Relaxed structures from a DFT study of the gas-phase silylation Mo(CH2CHCH2)Cp(CO)2 + SiH4 → Mo(CH2CHCH2)(SiH3)(CO)2 + CpH

They can include metastable forms and fragments. Learned potentials proposed many of the starting structures.

A free molecule (5 C, 8 H, 1 Mo, 2 O and 1 Si atoms, singlet), relaxed in ωB97X-D3(BJ):
17
pbc="F F F"
Mo -0.207 -0.063 -0.241
C 0.013 -0.424 2.096
H -0.848 -0.834 2.631
H 0.425 0.505 2.5
C 0.811 -1.289 1.335
H 0.453 -2.323 1.206
C 1.831 -0.84 0.448
H 2.442 0.027 0.718
H 2.348 -1.594 -0.154
C 0.916 0.756 -1.604
O 1.603 1.303 -2.348
C -0.362 1.775 0.312
O -0.424 2.881 0.635
Si -1.83 -0.001 -1.957
H -2.544 -1.226 -2.428
H -2.395 1.134 -2.735
H -2.232 0.213 -0.413

The products' complex (10 C, 14 H, 1 Mo, 2 O and 1 Si atoms, singlet), relaxed in ωB97X-D3(BJ):
28
pbc="F F F"
Mo -0.365 -0.166 -0.44
C -0.878 1.83 -1.451
H -0.874 1.739 -2.541
H -1.721 2.397 -1.05
C 0.373 1.942 -0.772
H 0.463 2.564 0.124
C 1.458 1.14 -1.17
H 2.375 1.178 -0.577
H 1.598 0.89 -2.224
C -0.434 -1.889 0.963
H -1.363 -2.346 1.299
C 0.309 -0.847 1.653
H 0.068 -0.627 2.696
C 1.771 -0.968 1.238
H 2.344 -1.685 1.862
C 1.508 -1.471 -0.175
H 2.288 -1.583 -0.93
C 0.343 -2.289 -0.16
H 0.066 -3.054 -0.886
C -2.356 -0.393 -0.321
O -3.497 -0.504 -0.299
C -0.565 -0.714 -2.387
O -0.719 -1.064 -3.465
Si -0.972 1.199 1.616
H -1.745 2.389 1.134
H 0.129 1.807 2.425
H 2.296 -0.002 1.266
H -1.9 0.526 2.573

A free molecule (5 C, 8 H, 1 Mo, 2 O and 1 Si atoms, singlet), relaxed in ωB97X-V:
17
pbc="F F F"
Mo -0.189 -0.046 -0.261
C -0.018 -0.416 2.056
H -0.89 -0.828 2.576
H 0.398 0.499 2.489
C 0.793 -1.288 1.31
H 0.425 -2.318 1.165
C 1.839 -0.847 0.453
H 2.452 0.016 0.74
H 2.364 -1.604 -0.14
C 0.967 0.781 -1.604
O 1.668 1.333 -2.331
C -0.356 1.791 0.304
O -0.426 2.892 0.639
Si -1.844 -0.02 -1.957
H -2.58 -1.257 -2.36
H -2.485 1.098 -2.704
H -2.119 0.216 -0.376
